Relaxed surfaces of MoSe3WTe (P3m1)

Miller indices refer to the conventional cell with roughly a = 3.3 Å, c = 14.4 Å. A slab's termination, or an adsorbate's site, needn't be the most stable one. Unless it was free, the lattice is the bulk crystal's, which may come from another functional.

A (0001) slab (1 Mo, 3 Se, 1 Te and 1 W atoms), relaxed in r2SCAN with the first 2 atoms held:
6
Lattice="3.3776 0 0 -1.6888 2.9251 0 0 0 25.1721" pbc="T T F"
Te 0 1.95 10.875
Se 1.689 0.975 14.531
Se 0 1.95 7.371
W 1.689 0.975 8.998
Mo 0 1.95 16.167
Se 1.689 0.975 17.801

A (0001) slab (1 Mo, 3 Se, 1 Te and 1 W atoms), relaxed in r2SCAN with the first 2 atoms held:
6
Lattice="3.3776 0 0 -1.6888 2.9251 0 0 0 24.9964" pbc="T T F"
Se 1.689 0.975 10.641
Se 0 1.95 14.121
Se 1.689 0.975 7.371
Mo 0 1.95 9.005
W 1.689 0.975 15.749
Te 0 1.95 17.624

A (10-13) slab (10 Mo, 30 Se, 10 Te and 10 W atoms), relaxed in r2SCAN with the first 22 atoms held:
60
Lattice="6.7552 0 0 1.6888 16.4487 0 0 0 27.1102" pbc="T T F"
W 1.689 6.056 11.537
W 5.066 6.056 11.537
Te 3.378 8.165 11.714
Te 6.755 8.165 11.714
Se 3.378 12.297 12.015
Se 6.755 12.297 12.015
Mo 1.689 14.2 12.062
Mo 5.066 14.2 12.062
Se 1.689 3.64 12.318
Se 5.066 3.64 12.318
Se 3.378 15.064 13.76
Se 6.755 15.064 13.76
W 3.378 4.495 14.011
W 6.755 4.495 14.011
Te 1.689 6.604 14.188
Te 5.066 6.604 14.188
Se 1.689 10.737 14.489
Se 5.066 10.737 14.489
Mo 3.378 12.639 14.536
Mo 6.755 12.639 14.536
Se 3.378 2.079 14.792
Se 6.755 2.079 14.792
Te 5.066 8.543 7.37
Se 1.689 6.762 7.47
Se 2.062 0.49 7.81
Se 4.692 0.49 7.812
W 3.396 7.51 9.114
W 6.737 7.51 9.114
Te 1.689 9.679 9.144
Se 5.066 13.752 9.498
Se 1.689 13.894 9.516
Mo 3.517 15.674 9.744
Mo 6.616 15.674 9.745
Se 3.39 5.14 9.853
Se 6.743 5.141 9.853
Se 6.756 0.187 11.257
Se 3.376 0.258 11.378
Se 1.688 13.496 16.228
Se 5.067 13.549 16.2
W 1.689 2.778 16.549
W 5.067 2.782 16.59
Te 3.352 4.9 16.725
Te 6.781 4.901 16.725
Se 5.068 0.251 16.806
Se 3.404 9.144 16.918
Se 6.728 9.144 16.918
Mo 1.688 11.094 17.005
Mo 5.067 11.145 16.952
Se 1.688 0.264 17.278
W 3.678 1.175 18.647
W 6.455 1.175 18.648
Se 3.398 12.049 18.726
Se 6.734 12.049 18.726
Mo 3.737 9.718 19.23
Mo 6.396 9.718 19.23
Te 5.067 3.379 19.253
Te 1.689 2.908 19.377
Se 6.755 16.381 20.252
Se 1.689 8.972 20.383
Se 5.066 8.639 20.954

A (10-13) slab (10 Mo, 30 Se, 10 Te and 10 W atoms), relaxed in r2SCAN with the first 22 atoms held:
60
Lattice="6.7552 0 0 1.6888 16.4487 0 0 0 27.1102" pbc="T T F"
W 1.689 6.056 11.537
W 5.066 6.056 11.537
Te 3.378 8.165 11.714
Te 6.755 8.165 11.714
Se 3.378 12.297 12.015
Se 6.755 12.297 12.015
Mo 1.689 14.2 12.062
Mo 5.066 14.2 12.062
Se 1.689 3.64 12.318
Se 5.066 3.64 12.318
Se 3.378 15.064 13.76
Se 6.755 15.064 13.76
W 3.378 4.495 14.011
W 6.755 4.495 14.011
Te 1.689 6.604 14.188
Te 5.066 6.604 14.188
Se 1.689 10.737 14.489
Se 5.066 10.737 14.489
Mo 3.378 12.639 14.536
Mo 6.755 12.639 14.536
Se 3.378 2.079 14.792
Se 6.755 2.079 14.792
Te 5.066 8.55 7.363
Se 1.689 6.778 7.475
Se 1.774 0.463 7.848
Se 4.978 0.464 7.851
W 3.407 7.516 9.115
W 6.726 7.516 9.115
Te 1.689 9.677 9.129
Se 5.066 13.729 9.488
Se 1.688 13.925 9.497
Mo 3.553 15.684 9.73
Mo 6.579 15.684 9.731
Se 3.389 5.144 9.851
Se 6.744 5.145 9.851
Se 6.756 0.192 11.223
Se 3.375 0.277 11.395
Se 1.688 13.504 16.22
Se 5.067 13.548 16.197
W 1.689 2.782 16.546
W 5.067 2.777 16.598
Te 3.354 4.901 16.724
Te 6.779 4.901 16.724
Se 5.068 0.243 16.804
Se 3.411 9.151 16.904
Se 6.722 9.15 16.902
Mo 1.688 11.096 17.002
Mo 5.067 11.146 16.964
Se 1.689 0.263 17.286
W 3.687 1.176 18.649
W 6.447 1.176 18.65
Se 3.383 12.058 18.72
Se 6.748 12.058 18.72
Mo 3.689 9.734 19.224
Mo 6.445 9.732 19.223
Te 5.067 3.384 19.264
Te 1.689 2.908 19.375
Se 1.689 8.517 20.106
Se 6.755 16.375 20.26
Se 5.067 8.913 21.056
